Relaxed structures: F-43m CdSe(110) on I4/mmm Ba2ZrO4(110)

3 cells of CdSe(110) on 2 of Ba2ZrO4(110), with [001] along [1-10]; the film is strained by +3.6% and −3.2% in the plane and +0.4% along its normal. The learned potential PET-MAD placed the film on the substrate, for up to three pairs of terminations. DFT then relaxed up to 6 Å on each side of the interface, with the rest of the substrate held and the rest of the film rigid, and the same atoms of each slab alone.

The interface (28 Ba, 33 Cd, 56 O, 33 Se and 14 Zr atoms), relaxed in r2SCAN+rVV10:
164
Lattice="5.9137 0 0 0 13.4309 0 0 0 57.6" pbc="T T F"
O 3.986 0.004 7.097
O 1.029 6.72 7.097
Zr 5.638 0.001 8.139
O 0.184 2.02 8.129
O 3.141 4.7 8.118
Zr 2.681 6.717 8.139
O 3.141 8.736 8.129
O 0.185 11.415 8.118
Ba 2.83 2.055 8.177
Ba 5.787 4.666 8.173
Ba 5.787 8.771 8.177
Ba 2.83 11.381 8.173
O 1.611 0 9.518
O 4.568 6.716 9.518
O 1.638 6.713 9.814
O 4.595 13.429 9.814
Zr 2.928 0 11.09
Ba 0.01 1.976 11.135
O 2.961 2.127 11.082
O 5.911 4.588 11.082
Ba 2.972 4.741 11.136
Zr 5.885 6.715 11.09
Ba 2.967 8.691 11.135
O 0.004 8.842 11.082
O 2.954 11.304 11.082
Ba 0.015 11.457 11.136
O 1.478 0 12.599
O 4.435 0 12.599
O 1.478 6.715 12.599
O 4.435 6.715 12.599
Zr 0 0 14.077
Ba 2.957 1.982 14.077
O 0 2.119 14.077
O 2.957 4.597 14.077
Ba 0 4.733 14.077
Zr 2.957 6.715 14.077
Ba 0 8.698 14.077
O 2.957 8.834 14.077
O 0 11.312 14.077
Ba 2.957 11.448 14.077
O 1.478 0 15.556
O 4.435 0 15.556
O 1.478 6.715 15.556
O 4.435 6.715 15.556
Zr 2.957 0 17.034
Ba 0 1.982 17.034
O 2.957 2.119 17.034
O 0 4.597 17.034
Ba 2.957 4.733 17.034
Zr 0 6.715 17.034
Ba 2.957 8.698 17.034
O 0 8.834 17.034
O 2.957 11.312 17.034
Ba 0 11.448 17.034
O 1.478 0 18.513
O 4.435 0 18.513
O 1.478 6.715 18.513
O 4.435 6.715 18.513
Zr 0 0 19.991
Ba 2.957 1.982 19.991
O 0 2.119 19.991
O 2.957 4.597 19.991
Ba 0 4.733 19.991
Zr 2.957 6.715 19.991
Ba 0 8.698 19.991
O 2.957 8.834 19.991
O 0 11.312 19.991
Ba 2.957 11.448 19.991
O 1.478 0 21.47
O 4.435 0 21.47
O 1.478 6.715 21.47
O 4.435 6.715 21.47
O 3.009 11.294 22.806
Ba 5.911 1.968 22.903
O 5.891 4.596 22.902
Ba 2.968 4.695 22.904
Zr 5.89 6.717 22.927
Ba 2.972 8.721 22.89
O 0.037 8.851 22.942
Ba 5.904 11.456 22.86
O 2.918 2.042 23.045
Zr 2.935 13.374 23.021
O 1.655 6.683 24.192
O 4.526 13.314 24.416
O 4.607 6.754 24.537
O 1.606 13.125 24.635
O 0.302 2.06 25.528
O 3.19 4.732 25.716
O 3.108 8.789 25.654
Ba 5.841 4.634 25.75
Zr 2.768 6.737 25.789
Ba 5.857 8.798 25.772
Zr 5.809 0.083 25.926
Ba 2.869 2.168 26.05
Ba 2.972 11.348 26.199
O 5.666 11.408 26.389
O 1.054 6.698 26.843
O 4.521 0.656 27.321
Se 1.659 13.394 28.513
Se 1.235 3.985 28.738
Cd 0.042 11.329 28.68
Se 1.487 9.129 28.772
Cd 5.638 1.754 28.879
Cd 0.559 6.601 28.976
Se 4.334 6.609 30.63
Cd 2.846 4.342 30.773
Se 4.373 11.179 30.78
Cd 2.97 8.93 30.89
Cd 2.837 13.321 30.885
Se 4.234 2.111 31.025
Cd 5.742 6.62 32.912
Cd 0.001 2.195 33.043
Se 1.372 4.449 32.987
Se 1.359 8.824 32.992
Cd 5.848 11.065 32.981
Se 1.32 13.324 33.024
Se 4.32 2.15 35.151
Cd 2.88 4.388 35.152
Se 4.32 6.627 35.151
Cd 2.88 8.865 35.152
Se 4.32 11.104 35.151
Cd 2.88 13.342 35.152
Cd 5.837 2.15 37.322
Se 1.363 4.389 37.321
Cd 5.837 6.627 37.322
Se 1.363 8.866 37.321
Cd 5.837 11.104 37.322
Se 1.363 13.343 37.321
Se 4.32 2.15 39.49
Cd 2.88 4.388 39.491
Se 4.32 6.627 39.49
Cd 2.88 8.865 39.491
Se 4.32 11.104 39.49
Cd 2.88 13.342 39.491
Cd 5.837 2.15 41.661
Se 1.363 4.389 41.66
Cd 5.837 6.627 41.661
Se 1.363 8.866 41.66
Cd 5.837 11.104 41.661
Se 1.363 13.343 41.66
Se 4.32 2.15 43.829
Cd 2.88 4.388 43.83
Se 4.32 6.627 43.829
Cd 2.88 8.865 43.83
Se 4.32 11.104 43.829
Cd 2.88 13.342 43.83
Cd 5.874 2.157 45.953
Se 1.403 4.396 46.026
Cd 5.874 6.634 45.953
Se 1.403 8.873 46.026
Cd 5.874 11.111 45.953
Se 1.403 13.35 46.026
Se 4.332 2.166 48.117
Se 4.332 6.643 48.117
Se 4.332 11.12 48.117
Cd 2.893 4.404 48.266
Cd 2.893 8.881 48.266
Cd 2.893 13.358 48.266
Cd 0.398 2.169 49.812
Cd 0.398 6.646 49.812
Cd 0.398 11.123 49.812
Se 1.531 4.406 50.505
Se 1.531 8.883 50.505
Se 1.531 13.36 50.505

The strained slab of F-43m CdSe(110) alone (33 Cd and 33 Se atoms), relaxed in r2SCAN+rVV10:
66
Lattice="5.9137 0 0 0 13.4309 0 0 0 35.84" pbc="T T F"
Se 1.492 4.391 6.909
Se 1.491 8.868 6.909
Se 1.493 13.347 6.906
Cd 0.362 2.154 7.601
Cd 0.362 6.631 7.601
Cd 0.363 11.108 7.603
Cd 2.859 4.39 9.145
Cd 2.857 8.867 9.146
Cd 2.857 13.343 9.145
Se 4.294 2.151 9.295
Se 4.294 6.629 9.297
Se 4.296 11.105 9.296
Se 1.366 4.382 11.38
Se 1.365 8.858 11.382
Se 1.364 13.337 11.382
Cd 5.837 2.145 11.458
Cd 5.837 6.619 11.459
Cd 5.838 11.096 11.459
Se 4.281 2.135 13.58
Cd 2.841 4.373 13.581
Se 4.281 6.612 13.58
Cd 2.841 8.85 13.581
Se 4.281 11.089 13.58
Cd 2.841 13.327 13.581
Se 1.324 4.374 15.75
Se 1.324 8.851 15.75
Se 1.324 13.328 15.75
Cd 5.798 2.135 15.751
Cd 5.798 6.612 15.751
Cd 5.798 11.089 15.751
Se 4.281 2.135 17.919
Cd 2.841 4.373 17.92
Se 4.281 6.612 17.919
Cd 2.841 8.85 17.92
Se 4.281 11.089 17.919
Cd 2.841 13.327 17.92
Cd 5.798 2.135 20.089
Se 1.324 4.374 20.089
Cd 5.798 6.612 20.089
Se 1.324 8.851 20.089
Cd 5.798 11.089 20.089
Se 1.324 13.328 20.089
Se 4.281 2.135 22.258
Cd 2.841 4.373 22.259
Se 4.281 6.612 22.258
Cd 2.841 8.85 22.259
Se 4.281 11.089 22.258
Cd 2.841 13.327 22.259
Cd 5.835 2.142 24.381
Cd 5.835 6.619 24.381
Cd 5.835 11.096 24.381
Se 1.364 4.381 24.455
Se 1.364 8.858 24.455
Se 1.364 13.335 24.455
Se 4.293 2.151 26.546
Se 4.293 6.628 26.546
Se 4.293 11.105 26.546
Cd 2.854 4.39 26.695
Cd 2.854 8.867 26.695
Cd 2.854 13.344 26.695
Cd 0.359 2.154 28.241
Cd 0.359 6.631 28.241
Cd 0.359 11.108 28.241
Se 1.492 4.391 28.934
Se 1.492 8.868 28.934
Se 1.492 13.345 28.934
